Relaxed crystal structures

Ir3PtGe4 (Pm), relaxed in r2SCAN:
{"group": "Pm", "cell": {"a": 5.57, "b": 3.601, "c": 6.29, "beta": 90.29}, "sites": [["Pt", "1a", 0.005, 0, 0.197], ["Ir", "1b", 0.5058, 0.5, 0.6974], ["Ir", "1b", 1.006, 0.5, 0.7839], ["Ir", "1a", 0.5037, 0, 0.2885], ["Ge", "1a", 0.2022, 0, 0.5773], ["Ge", "1b", 0.3247, 0.5, 0.0668], ["Ge", "1b", 0.8098, 0.5, 0.4166], ["Ge", "1a", 0.6922, 0, 0.9114]]}

Li2PtGe3 (P63/mmc), relaxed in r2SCAN:
{"group": "P6_3/mmc", "cell": {"a": 5.339, "c": 8.04}, "sites": [["Pt", "2a", 0, 0, 0], ["Ge", "6h", 0.1738, 0.3476, 0.25], ["Li", "4f", "1/3", "2/3", 0.5612]]}

Na2PtGe3 (P63/mmc), relaxed in r2SCAN:
{"group": "P6_3/mmc", "cell": {"a": 5.494, "c": 8.3}, "sites": [["Pt", "2a", 0, 0, 0], ["Ge", "6h", 0.1701, 0.3402, 0.25], ["Na", "4f", "1/3", "2/3", 0.5624]]}

Pt2GaGe3 (P-4m2), relaxed in r2SCAN:
{"group": "P-4m2", "cell": {"a": 4.221, "c": 6.015}, "sites": [["Pt", "2g", 0, 0.5, 0.249], ["Ga", "1a", 0, 0, 0], ["Ge", "1b", 0.5, 0.5, 0], ["Ge", "1c", 0.5, 0.5, 0.5], ["Ge", "1d", 0, 0, 0.5]]}

Li3PtGe2 (P-3m1), relaxed in r2SCAN:
{"group": "P-3m1", "cell": {"a": 4.227, "c": 5.422}, "sites": [["Pt", "1a", 0, 0, 0], ["Ge", "2d", "1/3", "2/3", 0.1967], ["Li", "2d", "1/3", "2/3", 0.7052], ["Li", "1b", 0, 0, 0.5]]}

Li5Pt2Ge4 (P-3m1), relaxed in r2SCAN:
{"group": "P-3m1", "cell": {"a": 4.186, "c": 11.11}, "sites": [["Pt", "2c", 0, 0, 0.2405], ["Ge", "2d", "1/3", "2/3", 0.3347], ["Ge", "2d", "1/3", "2/3", 0.8438], ["Li", "2d", "1/3", "2/3", 0.096], ["Li", "2d", "1/3", "2/3", 0.5821], ["Li", "1a", 0, 0, 0]]}

Li3PtGaGe (P3m1), relaxed in r2SCAN:
{"group": "P3m1", "cell": {"a": 4.24, "c": 5.433}, "sites": [["Pt", "1a", 0, 0, 0], ["Ge", "1b", "1/3", "2/3", 0.1818], ["Ga", "1c", "2/3", "1/3", 0.8169], ["Li", "1b", "1/3", "2/3", 0.6953], ["Li", "1c", "2/3", "1/3", 0.3018], ["Li", "1a", 0, 0, 0.4961]]}

Li2PtGe2 (R-3m), relaxed in PBEsol:
{"group": "R-3m", "cell": {"a": 4.241, "c": 13.637}, "sites": [["Pt", "3a", 0, 0, 0], ["Ge", "6c", 0, 0, 0.4039], ["Li", "6c", 0, 0, 0.2012]]}

Li2PtGe2 (R-3m), relaxed in r2SCAN:
{"group": "R-3m", "cell": {"a": 4.245, "c": 13.738}, "sites": [["Pt", "3a", 0, 0, 0], ["Ge", "6c", 0, 0, 0.405], ["Li", "6c", 0, 0, 0.2012]]}

Li2PtGe2 (I41/amd), relaxed in r2SCAN:
{"group": "I4_1/amd", "origin": 2, "cell": {"a": 4.221, "c": 17.831}, "sites": [["Li", "8e", 0, 0.25, 0.0425], ["Pt", "4a", 0, 0.75, 0.125], ["Ge", "8e", 0, 0.25, 0.1995]]}

Li3PtGe2 (I41/amd), relaxed in PBEsol:
{"group": "I4_1/amd", "origin": 2, "cell": {"a": 4.293, "c": 18.116}, "sites": [["Li", "8e", 0, 0.25, 0.0394], ["Li", "4b", 0, 0.25, 0.375], ["Pt", "4a", 0, 0.75, 0.125], ["Ge", "8e", 0, 0.25, 0.2008]]}

Li3PtGe3 (P-4m2), relaxed in PBEsol:
{"group": "P-4m2", "cell": {"a": 4.108, "c": 6.368}, "sites": [["Pt", "1a", 0, 0, 0], ["Ge", "2g", 0, 0.5, 0.2401], ["Ge", "1c", 0.5, 0.5, 0.5], ["Li", "2g", 0, 0.5, 0.7386], ["Li", "1b", 0.5, 0.5, 0]]}

Li3PtGe2 (I41/amd), relaxed in r2SCAN:
{"group": "I4_1/amd", "origin": 2, "cell": {"a": 4.296, "c": 18.274}, "sites": [["Li", "8e", 0, 0.25, 0.0398], ["Li", "4b", 0, 0.25, 0.375], ["Pt", "4a", 0, 0.75, 0.125], ["Ge", "8e", 0, 0.25, 0.2008]]}
